Relaxed structures: amorphous Ge16Te72Se12

A learned potential made each cell by melting and quenching, and DFT then relaxed it at 0 K.

A cell of the glass, with its volume free (16 Ge, 12 Se and 72 Te atoms), relaxed in r2SCAN+rVV10:
100
Lattice="15.2204 0 0 0 15.2204 0 0 0 15.2204" pbc="T T T"
Te 1.499 9.575 0.116
Te 14.594 1.748 0.249
Te 1.987 5.422 0.155
Te 10.543 6.671 0.253
Ge 3.377 3.214 0.5
Ge 5.745 11.403 0.493
Te 12.803 14.914 0.704
Te 13.257 3.962 1.196
Te 13.662 10.427 1.236
Se 8.819 0.567 1.338
Te 7.451 9.737 1.476
Ge 9.331 2.885 1.692
Te 7.19 4.391 1.94
Te 11.232 11.767 1.902
Se 0.781 13.392 1.935
Se 4.133 11.919 2.129
Ge 3.018 9.822 2.217
Te 4.652 7.828 2.744
Te 2.335 6.173 2.822
Te 4.062 0.29 2.91
Te 11.16 7.454 2.93
Te 2.995 2.856 3.041
Te 13.896 7.32 2.991
Ge 14.998 11.618 3.141
Te 10.964 3.55 3.615
Te 14.477 4.639 3.647
Ge 1.785 14.59 3.737
Te 7.508 13.33 3.874
Te 1.434 9.895 4.246
Te 7.955 0.844 4.579
Se 0.081 0.858 4.611
Te 10.333 10.17 4.663
Se 13.435 12.432 4.762
Te 8.099 6.408 4.894
Te 5.422 12.619 5.623
Te 8.956 3.793 5.66
Te 5.921 9.386 5.748
Se 1.956 13.23 5.685
Te 5.034 3.219 5.768
Ge 14.917 14.026 5.801
Te 9.758 12.578 6.013
Te 1.647 6.367 6.059
Te 4.885 0.059 6.383
Te 12.22 1.43 6.436
Te 2.41 3.744 6.535
Te 14.1 8.865 6.49
Te 6.131 6.653 6.856
Te 9.761 8.378 6.913
Te 9.352 0.542 6.995
Te 12.493 6.806 7.457
Te 6.593 3.857 7.946
Te 11.675 11.999 8.045
Te 2.772 7.89 8.156
Te 6.64 10.198 8.343
Te 6.594 0.391 8.542
Te 14.624 13.854 8.455
Te 1.784 0.221 8.837
Ge 12.728 0.602 8.817
Te 10.935 4.399 8.95
Te 14.595 10.109 8.91
Te 4.216 11.474 8.857
Te 14.565 5.635 9.218
Te 10.34 9.923 9.269
Te 3.407 5.138 9.433
Ge 0.582 7.93 9.63
Te 8.627 6.067 9.715
Ge 5.639 13.467 9.813
Te 10.546 14.806 9.901
Se 13.727 2.077 10.425
Te 3.951 2.478 10.498
Te 6.095 7.715 10.815
Ge 0.416 0.723 10.999
Te 9.571 2.087 10.969
Te 7.66 12.247 11.016
Te 12.101 5.372 11.33
Se 4.518 14.416 11.733
Te 1.172 11.788 11.814
Ge 2.836 5.951 11.858
Te 1.567 8.255 12.017
Te 12.035 8.696 11.955
Te 14.556 13.825 12.135
Ge 2.009 2.166 12.203
Te 9.274 5.183 12.302
Te 0.779 4.412 12.554
Se 8.008 0.9 12.665
Te 5.392 5.7 12.752
Te 7.779 8.94 12.776
Te 11.906 11.385 12.805
Ge 5.894 12.846 12.85
Te 4.507 10.65 13.469
Se 11.496 14.839 13.75
Te 12.911 7.251 14.184
Ge 2.263 12.057 14.322
Te 2.796 1.012 14.4
Ge 9.641 0.991 14.363
Se 10.384 3.246 14.746
Te 9.928 11.032 14.725
Te 6.381 7.702 14.898
Se 6.589 13.533 15.015
Te 5.913 3.106 15.051

A cell of the glass, with its volume free (16 Ge, 12 Se and 72 Te atoms), relaxed in r2SCAN+rVV10:
100
Lattice="15.2658 0 0 0 15.2658 0 0 0 15.2658" pbc="T T T"
Te 11.982 2.598 0.219
Ge 13.9 5.435 0.29
Se 0.063 7.326 0.38
Te 11.851 12.953 0.45
Te 4.056 8.417 0.474
Te 7.095 13.857 0.545
Te 5.208 11.797 0.649
Te 8.763 5.096 0.713
Te 11.673 8.619 1.32
Se 4.237 0.778 2.009
Ge 10.721 10.985 2.041
Se 3.912 4.825 2.099
Te 1.602 13.084 2.188
Te 12.788 14.678 2.385
Te 8.134 10.465 2.489
Te 7.611 2.628 2.652
Te 8.826 6.915 2.813
Ge 4.997 2.861 2.929
Te 11.601 3.27 2.949
Te 13.351 5.414 2.886
Te 7.989 13.237 3.089
Ge 2.348 0.075 3.324
Te 0.469 1.909 3.39
Se 14.919 8.825 3.67
Te 14.553 13.06 3.728
Ge 12.581 8.461 3.756
Se 2.998 8.971 4.201
Ge 3.635 5.254 4.438
Te 5.288 7.445 4.563
Te 11.64 10.913 4.624
Te 6.981 0.695 4.653
Te 4.688 12.698 4.846
Te 7.698 5.797 5.062
Se 4.645 3.251 5.263
Te 1.206 5.479 5.325
Te 9.152 9.997 5.574
Ge 3.206 10.734 5.711
Te 10.427 13.951 5.763
Te 3.023 14.688 5.779
Te 0.397 1.89 6.136
Te 11.958 4.6 6.211
Te 12.12 7.35 6.203
Se 1.015 11.529 6.208
Te 14.919 9.299 6.285
Te 13.391 0.265 6.407
Te 9.017 1.106 6.451
Te 6.152 8.396 7.111
Te 2.022 6.885 7.526
Se 7.073 12.443 7.785
Ge 9.444 12.652 7.799
Te 7.736 3.684 7.86
Te 13.549 12.696 8.045
Te 4.057 9.898 8.095
Te 10.311 10.229 8.221
Te 4.236 5.28 8.283
Te 3.007 2.796 8.45
Te 12.242 1.691 8.63
Te 10.169 4.566 8.712
Te 13.995 3.812 8.94
Te 5.675 0.377 9.229
Te 1.501 14.901 9.175
Te 14.014 10.144 9.291
Se 9.583 14.246 9.607
Ge 7.285 13.621 9.856
Te 11.749 7.489 9.964
Te 7.527 7.398 10.537
Te 1.096 11.015 10.579
Te 12.927 13.699 10.673
Ge 3.601 15.009 10.708
Te 7.306 2.492 10.919
Ge 2.325 3.044 10.953
Ge 0.237 13.491 11.038
Ge 10.983 10.892 11.306
Te 15.013 3.034 11.448
Se 3.44 5.073 11.523
Se 15.245 7.114 11.522
Te 9.348 4.386 11.743
Te 5.207 8.32 11.699
Te 3.82 12.577 11.659
Te 11.479 2.594 11.914
Te 6.976 12.296 12.115
Ge 13.033 7.676 12.246
Te 9.549 8.553 12.198
Se 3.435 1.412 12.422
Te 10.119 0.116 12.626
Te 9.588 12.38 13.15
Te 12.697 10.085 13.255
Te 0.634 14.637 13.335
Te 6.395 1.555 13.491
Ge 1.188 7.107 13.567
Te 13.104 14.798 13.558
Te 2.49 9.379 13.705
Te 11.979 5.858 13.841
Te 2.591 4.969 13.943
Ge 6.039 7.737 14.136
Te 6.481 5.175 14.39
Te 8.058 9.361 14.506
Te 3.191 12.973 14.469
Te 8.89 1.266 14.843
Te 14.712 2.971 15.122

A cell of the glass, with its volume free (16 Ge, 12 Se and 72 Te atoms), relaxed in r2SCAN+rVV10:
100
Lattice="15.2784 0 0 0 15.2784 0 0 0 15.2784" pbc="T T T"
Te 0.859 5.627 0.01
Te 9.585 0.528 0.058
Te 7.447 2.424 0.29
Te 12.095 13.911 0.371
Te 13.781 4.247 0.511
Te 11.765 7.592 0.474
Se 14.817 10.857 0.697
Te 5.337 13.651 1.11
Te 9.16 8.067 1.486
Te 14.78 1.813 1.557
Se 11.006 2.028 1.612
Te 8.391 5.396 1.705
Ge 2.82 13.739 1.733
Ge 2.04 2.294 1.816
Ge 4.587 7.826 2.336
Te 13.997 7.894 2.4
Se 5.905 9.791 2.442
Se 2.274 11.601 2.631
Ge 11.503 13.144 2.852
Te 5.939 5.648 3.001
Te 10.582 10.717 3.076
Te 7.19 2.268 3.196
Te 2.287 4.5 3.237
Te 2.321 0.305 3.513
Ge 9.692 1.541 3.496
Te 13.887 13.897 3.497
Ge 4.403 11.192 3.689
Te 14.092 5.315 3.805
Te 9.319 14.256 3.797
Se 5.586 13.204 3.878
Te 11.275 5.153 4.054
Te 2.619 7.936 4.105
Te 12.782 9.353 4.484
Te 8.525 8.355 5.127
Te 10.722 2.75 5.547
Te 3.573 3.538 5.53
Te 14.666 2.729 5.625
Te 3.875 9.721 5.809
Te 14.806 7.721 6.076
Te 14.24 13.696 6.198
Te 0.807 11.597 6.282
Te 3.59 14.207 6.318
Te 6.811 0.871 6.394
Te 10.991 11.631 6.546
Se 6.95 11.991 6.721
Ge 8.713 10.365 6.764
Te 9.468 0.265 6.965
Te 11.922 6.516 7.166
Ge 1.605 3.07 7.25
Ge 8.102 7.265 7.435
Se 5.815 6.537 7.465
Te 1.63 0.212 7.85
Te 13.331 2.796 8.046
Te 14.988 9.761 7.994
Te 9.581 5.287 8.108
Te 5.639 10.948 8.719
Ge 4.06 13.021 8.669
Se 8.551 9.16 8.833
Te 6.822 2.716 8.893
Te 4.072 3.326 9.057
Te 2.551 6.854 9.144
Ge 11.118 12.102 9.133
Te 9.888 1.754 9.318
Te 12.836 14.072 9.321
Te 14.754 4.564 9.64
Te 13.167 7.021 9.583
Ge 3.314 0.94 9.783
Se 8.983 12.969 9.83
Te 5.226 7.173 9.879
Se 5.184 14.746 9.895
Te 1.904 12.335 10.011
Te 11.96 10.141 10.678
Ge 9.616 14.974 10.931
Te 6.822 4.43 11.327
Te 3.361 10.386 11.368
Te 8.66 7.222 11.642
Te 1.519 0.665 11.674
Te 1.692 6.418 11.747
Te 12.338 4.796 11.836
Te 12.036 14.722 11.89
Te 0.754 9.011 12.213
Te 9.65 9.836 12.256
Te 6.593 12.3 12.53
Te 7.664 0.305 12.559
Se 14.735 12.092 12.616
Te 8.754 2.934 12.693
Te 1.697 2.941 13.193
Te 13.384 8.224 13.176
Te 12.914 2.7 13.546
Te 10.11 5.802 13.504
Te 4.338 13.613 13.524
Te 5.731 7.716 13.729
Ge 13.414 10.694 14.067
Ge 3.512 11.052 14.058
Te 6.87 10.23 14.343
Ge 1.099 11.895 14.426
Te 10.989 11.628 14.472
Te 3.649 2.317 15.013
Se 1.319 14.188 15.234
Te 3.401 7.849 15.25

A cell of the glass, with its volume free (16 Ge, 12 Se and 72 Te atoms), relaxed in r2SCAN+rVV10:
100
Lattice="15.2588 0 0 0 15.2588 0 0 0 15.2588" pbc="T T T"
Se 4.203 9.536 0.189
Ge 3.154 11.658 0.185
Te 14.051 0.663 0.266
Te 6.962 0.572 0.586
Te 13.537 9.03 0.633
Te 13.194 4.95 0.728
Te 6.792 4.808 0.811
Te 1.934 6.596 0.912
Ge 8.419 2.705 1.145
Te 4.893 13.174 1.539
Te 1.012 11.818 1.716
Te 2.629 0.773 1.751
Te 7.294 11.364 1.996
Te 10.778 15.104 2.145
Te 11.283 12.252 2.191
Ge 5.128 1.495 2.269
Te 9.457 5.917 2.301
Te 9.767 9.634 2.27
Te 13.381 1.97 2.698
Te 0.168 3.886 2.666
Te 4.842 4.059 2.742
Te 12.193 6.456 2.822
Te 9.411 3.339 3.505
Te 1.399 8.371 3.77
Te 3.94 11.934 3.882
Te 2.04 2.259 4.021
Te 5.212 8.499 4.044
Se 5.805 0.261 4.231
Te 9.557 0.197 4.589
Te 14.251 9.536 4.651
Te 1.94 13.603 4.754
Te 7.736 8.309 5.042
Te 11.355 11.928 4.996
Te 13.537 13.853 5.078
Te 8.472 10.991 5.256
Te 5.895 4.252 5.849
Te 2.037 6.601 5.817
Te 13.024 2.596 5.882
Ge 11.817 0.29 6.031
Ge 5.744 1.666 6.129
Te 11.101 7.542 6.104
Ge 4.013 8.297 6.365
Te 13.766 6.84 6.57
Se 2.898 10.38 6.815
Te 14.481 11.011 6.955
Te 3.186 13.98 7.242
Se 7.686 0.788 7.261
Se 9.635 4.328 7.275
Te 3.575 1.412 7.573
Te 6.649 11.789 7.565
Ge 11.749 3.458 7.969
Te 5.762 7.714 8.197
Se 11.162 14.873 8.244
Se 10.84 11.128 8.338
Ge 8.131 2.848 8.407
Se 6.098 4.028 8.465
Te 10.585 8.584 8.578
Te 15.028 1.623 8.763
Te 14.886 8.96 8.846
Te 13.312 5.32 8.901
Ge 3.191 10.368 9.198
Ge 8.614 11.407 9.248
Te 1.917 6.275 9.408
Te 0.25 14.235 9.364
Ge 11.324 1.594 9.58
Ge 3.798 8.063 9.877
Te 4.983 12.123 9.891
Te 0.915 10.943 10.375
Te 9.068 2.237 10.733
Se 8.652 13.345 10.665
Te 2.893 3.986 10.762
Te 8.397 9.501 11.072
Te 0.301 2.935 11.186
Te 13.364 13.808 11.247
Te 3.259 0.418 11.274
Te 10.972 5.535 11.445
Te 5.978 0.759 11.535
Te 6.127 5.192 11.706
Te 12.673 1.091 11.813
Te 12.465 7.784 12.112
Se 4.226 8.588 12.109
Ge 8.516 11.751 12.428
Te 15.028 6.673 12.584
Se 2.874 12.233 13.186
Te 6.105 2.873 13.313
Se 6.383 12.176 13.414
Ge 4.887 6.693 13.531
Te 14.779 10.142 13.626
Te 2.09 14.715 13.564
Te 2.527 5.193 13.758
Te 9.379 14.968 13.82
Te 9.787 5.375 13.978
Te 10.511 12.455 14.047
Te 7.616 8.188 14.296
Te 10.285 2.642 14.486
Te 0.629 2.443 14.59
Te 10.379 8.923 14.932
Te 14.651 12.653 14.912
Ge 6.418 10.386 15.001
Ge 14.805 6.856 15.182

A cell of the glass, with its volume free (16 Ge, 12 Se and 72 Te atoms), relaxed in r2SCAN+rVV10:
100
Lattice="15.2114 0 0 0 15.2114 0 0 0 15.2114" pbc="T T T"
Ge 7.875 10.333 0.268
Te 13.488 13.938 0.296
Te 12.54 9.736 0.561
Te 6.503 12.478 0.709
Te 6.97 3.801 1.525
Te 10.622 13.592 1.544
Te 14.695 11.537 1.614
Te 10.274 2.548 1.693
Te 1.62 3.838 2.007
Te 2.02 13.191 2.044
Ge 2.382 1.29 2.182
Te 1.224 9.082 2.188
Ge 3.157 10.86 2.316
Te 4.916 1.035 2.375
Te 12.87 1.928 2.363
Te 8.017 6.446 2.397
Ge 11.26 9.053 2.684
Te 8.677 9.591 2.682
Te 14.052 6.56 2.883
Se 8.458 13.918 3.132
Te 11.18 6.483 3.199
Te 4.047 6.931 3.404
Ge 3.038 4.615 4.035
Se 4.746 10.73 4.096
Te 0.696 1.111 4.279
Te 12.154 10.736 4.526
Te 12.183 0.507 4.719
Te 4.986 2.999 4.681
Ge 9.639 15.164 4.749
Te 14.389 4.535 4.792
Te 9.609 3.774 4.979
Se 1.133 9.692 5.24
Te 0.423 13.774 5.251
Se 8.134 1.721 5.439
Te 7.702 7.474 5.619
Ge 5.124 6.977 5.764
Te 4.704 14.498 5.783
Ge 3.306 10.316 5.983
Te 1.616 5.034 6.217
Te 8.205 11.584 6.195
Te 13.392 8.236 6.387
Te 10.801 9.545 6.64
Te 10.096 13.496 6.754
Ge 2.395 14.079 6.894
Te 4.674 4.785 7.053
Te 8.787 5.403 7.067
Te 12.543 4.53 7.314
Se 4.337 8.622 7.299
Te 0.005 10.206 7.585
Te 14.771 2.089 7.752
Te 2.657 11.79 8.148
Te 6.126 14.512 8.135
Te 13.391 13.543 8.265
Te 10.528 1.622 8.389
Te 6.579 11.823 8.459
Te 13.896 6.601 8.615
Te 1.829 0.701 8.699
Ge 12.913 0.75 9.112
Te 11.07 3.981 9.738
Se 7.04 2.835 9.838
Se 6.406 6.565 9.838
Te 12.659 9.695 9.8
Te 11.496 12.371 9.975
Te 2.063 7.391 10.095
Se 3.567 3.585 10.313
Te 1.07 13.351 10.648
Te 8.902 14.838 10.702
Se 14.996 4.041 10.851
Ge 5.703 4.514 10.866
Te 8.672 6.975 11.117
Ge 1.91 5.073 11.205
Te 8.175 9.751 11.456
Te 3.615 14.185 11.49
Te 3.971 10.764 11.566
Te 12.886 0.938 11.714
Ge 7.856 1.752 11.779
Te 13.887 8.725 12.023
Te 3.92 8.017 12.109
Te 11.837 6.805 12.337
Te 1.127 11.136 12.406
Ge 11.564 13.879 12.371
Se 9.347 3.22 13.013
Te 7.718 13.5 13.023
Se 0.424 1.063 13.249
Ge 15.18 3.429 13.165
Te 6.099 0.584 13.31
Se 5.605 4.417 13.252
Te 13.526 12.21 13.316
Te 9.745 10.433 13.59
Te 1.956 4.972 13.827
Ge 7.724 4.427 14.328
Te 2.962 13.708 14.307
Te 13.017 3.615 14.574
Te 2.634 1.236 14.657
Te 2.243 8.422 14.703
Te 8.748 6.819 14.809
Te 12.984 6.365 14.908
Te 6.132 8.435 14.907
Te 9.779 0.412 15.125
Te 4.225 10.616 15.111

A cell of the glass, with its volume free (16 Ge, 12 Se and 72 Te atoms), relaxed in r2SCAN+rVV10:
100
Lattice="15.168 0 0 0 15.168 0 0 0 15.168" pbc="T T T"
Te 12.413 4.216 0.231
Te 0.783 6.484 0.599
Te 9.794 11.959 0.649
Ge 1.132 13.227 0.856
Te 6.977 14.912 0.946
Se 0.312 0.321 1.038
Te 13.535 9.871 1.176
Te 11.667 1.818 1.438
Te 14.955 4.085 1.531
Te 3.511 1.496 1.597
Te 8.541 5.187 1.676
Te 4.637 5.332 1.912
Te 11.971 7.785 2.142
Ge 3.027 10.328 2.13
Te 7.945 7.917 2.152
Se 5.39 10.776 2.309
Te 9.726 14.162 2.536
Se 1.423 11.957 2.911
Te 2.727 3.716 3.098
Te 12.348 13.368 3.41
Te 2.584 8.109 3.484
Te 10.305 9.435 3.637
Ge 6.792 4.84 3.726
Se 6.466 2.356 3.919
Te 4.814 14.419 3.944
Ge 5.586 11.973 4.345
Te 0.558 14.792 4.284
Te 6.547 7.92 4.533
Te 9.597 1.508 4.637
Te 11.604 5.255 4.562
Te 0.207 9.061 4.582
Te 12.362 10.983 4.901
Te 14.411 1.868 5.039
Te 8.116 12.13 5.082
Se 4.097 10.985 5.864
Te 11.946 0.714 5.954
Ge 5.394 2.832 6.028
Te 9.213 4.7 6.014
Se 0.978 5.197 6.055
Se 4.908 5.171 6.051
Ge 3.752 14.481 6.312
Te 12.388 7.025 6.524
Ge 15.01 7.274 6.455
Te 3.104 1.8 6.555
Te 8.368 7.306 6.564
Te 1.329 13.471 6.62
Ge 7.801 15.143 6.6
Te 7.661 10.482 7.284
Te 11.029 12.796 7.264
Ge 2.938 5.616 7.401
Te 3.536 8.145 7.382
Te 7.22 2.504 7.851
Se 12.265 2.539 7.866
Ge 5.205 11.286 8.042
Te 5.586 13.995 8.13
Te 9.586 14.832 8.574
Te 14.26 1.13 8.791
Te 14.9 8.031 8.951
Te 10.664 10.656 8.979
Se 2.409 4.321 9.342
Ge 2.107 9.109 9.371
Se 5.946 5.803 9.668
Te 2.292 12.016 9.73
Te 2.135 15.108 9.755
Te 9.031 7.004 10.053
Te 7.259 9.356 10.268
Te 10.029 3.741 10.404
Te 12.855 11.605 10.422
Te 5.69 1.949 10.577
Ge 4.43 4.258 10.631
Te 12.719 4.27 10.922
Te 13.133 0.023 11.008
Te 11.396 7.914 10.984
Ge 5.636 7.582 11.249
Te 3.043 7.809 11.603
Te 4.791 11.64 11.777
Te 0.681 12.144 12.148
Te 8.214 13.85 12.051
Te 1.857 0.743 12.314
Te 14.765 8.839 12.497
Te 8.784 4.567 12.696
Te 13.177 2.317 12.822
Te 10.039 0.564 12.903
Te 11.573 11.777 12.893
Te 4.595 0.858 12.998
Te 3.601 5.128 12.998
Te 14.705 6.183 13.23
Ge 2.835 11.573 13.503
Te 6.439 7.142 13.738
Te 11.052 7.43 13.801
Te 8.443 9.101 13.85
Ge 12.639 9.583 13.931
Te 6.217 11.015 14.195
Te 8.26 2.188 14.273
Ge 7.835 13.088 14.517
Se 14.633 12.253 14.682
Te 4.844 3.141 14.891
Te 2.691 9.368 14.912
Se 3.312 13.304 15.081
Te 13.06 15.078 15.163
